Relaxed structures from a DFT study of gaseous PCl2(SMe); name: dichloro(methanethiolato)phosphine

They can include metastable forms and fragments. An ion may have rearranged or come apart. Learned potentials proposed many of the starting structures.

The neutral form of PCl2(SMe) (1 C, 2 Cl, 3 H, 1 P and 1 S atoms, singlet), relaxed in ωB97X-D3(BJ):
8
pbc="F F F"
P -1.705 -0.441 -0.86
Cl -1.873 -1.201 1.045
Cl -1.853 1.561 -0.408
C 1.144 0.08 0.167
S 0.314 -0.662 -1.254
H 0.874 -0.448 1.079
H 0.886 1.135 0.245
H 2.213 -0.024 -0.015

The cation of PCl2(SMe) (1 C, 2 Cl, 3 H, 1 P and 1 S atoms, charge +1, doublet), relaxed in ωB97X-D3(BJ):
8
pbc="F F F"
P 0.735 0.135 -1.428
Cl 1.568 -0.993 -2.791
Cl 2.111 1.062 -0.372
C -0.907 0.072 1.029
S -0.468 -1.053 -0.328
H -1.606 -0.504 1.635
H -0.024 0.323 1.613
H -1.409 0.958 0.642

The anion of PCl2(SMe) (1 C, 2 Cl, 3 H, 1 P and 1 S atoms, charge -1, doublet), relaxed in ωB97X-D3(BJ):
8
pbc="F F F"
P 1.175 0.127 -1.513
Cl 0.955 -1.599 -3.069
Cl 1.619 1.777 0.187
C -0.782 0.028 0.989
S -0.242 -0.982 -0.406
H -1.603 -0.531 1.447
H 0.018 0.178 1.709
H -1.14 1.001 0.656

The neutral form of PCl(SMe) (1 C, 1 Cl, 3 H, 1 P and 1 S atoms, doublet), relaxed in ωB97X-D3(BJ):
7
pbc="F F F"
P -0.705 0.057 1.682
Cl -2.673 -0.11 2.195
C 0.819 0.023 -0.796
S -0.935 -0.118 -0.367
H 1.219 0.988 -0.484
H 0.881 -0.053 -1.881
H 1.395 -0.787 -0.35

The cation of PCl(SMe) (1 C, 1 Cl, 3 H, 1 P and 1 S atoms, charge +1, singlet), relaxed in ωB97X-D3(BJ):
7
pbc="F F F"
P -0.589 -0.469 1.635
Cl -2.233 -0.031 2.608
C 0.701 0.056 -0.914
S -0.842 0.494 -0.062
H 1.22 0.99 -1.127
H 0.42 -0.444 -1.84
H 1.324 -0.596 -0.301

The anion of PCl(SMe) (1 C, 1 Cl, 3 H, 1 P and 1 S atoms, charge -1, singlet), relaxed in ωB97X-D3(BJ):
7
pbc="F F F"
P -1.126 1.133 1.41
Cl -1.409 -0.748 2.514
C 0.645 -0.122 -0.806
S -1.061 0.461 -0.535
H 1.349 0.676 -0.567
H 0.76 -0.421 -1.854
H 0.842 -0.98 -0.161
